Relaxed structures from a DFT study of these cases:
- solid W(C8H10)(CO)3 (C8H10 has SMILES Cc1cccc(C)c1); molecular crystal, 2 formula units per primitive cell, hypothetical packing copied from the Cr analogue
- gaseous W(C8H10)(CO)3 (C8H10 has SMILES Cc1cccc(C)c1); 2 formula units per primitive cell, hypothetical packing copied from the Cr analogue

They can include metastable forms, forms that only their symmetry keeps from distorting, and reference structures, such as a clean host or a free molecule. Many lattices were held, and may come from another functional.

The crystal (W(C8H10)(CO)3), relaxed in rev-vdW-DF2 with the lattice free:
{"group": "P2_1/m", "cell": {"a": 6.129, "b": 12.84, "c": 6.951, "beta": 99.93}, "sites": [["C", "2e", 0.1335, 0.75, 0.7603], ["C", "2e", 0.2089, 0.25, 0.8344], ["C", "2e", 0.2378, 0.75, 0.3494], ["C", "4f", 0.0993, 0.1531, 0.7867], ["C", "4f", 0.1282, 0.6538, 0.3027], ["C", "4f", 0.2191, 0.0521, 0.8373], ["C", "4f", 0.2535, 0.1464, 0.3857], ["H", "2e", 0.3825, 0.25, 0.9053], ["H", "2e", 0.4106, 0.75, 0.422], ["H", "4f", 0.1564, 0.5098, 0.7327], ["H", "4f", 0.1957, 0.0267, 0.984], ["H", "4f", 0.2163, 0.5807, 0.3401], ["H", "4f", 0.3982, 0.0606, 0.8406], ["O", "2e", 0.266, 0.75, 0.9046], ["O", "4f", 0.3696, 0.0839, 0.33], ["W", "2e", 0.0712, 0.25, 0.4901]]}

A free molecule (11 C, 10 H, 3 O and 1 W atoms), relaxed in rev-vdW-DF2:
25
pbc="F F F"
H 2.457 -2.069 1.754
H 2.974 -1.119 0.338
H 2.111 -2.661 0.11
H -0.451 2.798 2.316
H 0.482 3.051 0.819
H -1.299 3.045 0.768
H -2.535 -1.579 0.554
H -0.358 -2.822 0.504
H -2.582 0.9 0.933
H 1.766 0.932 1.068
O 1.957 -1.093 -2.924
O -0.31 2.701 -2.486
O -2.441 -1.097 -3.13
C 1.084 -0.699 -2.247
C -0.316 1.645 -1.976
C -1.642 -0.708 -2.367
C 2.174 -1.759 0.735
C -0.419 2.58 1.235
C -1.599 -1.035 0.688
C -0.368 -1.744 0.663
C -1.63 0.369 0.907
C 0.827 0.381 0.98
C 0.861 -1.029 0.768
C -0.408 1.095 1.014
W -0.336 -0.082 -1.025
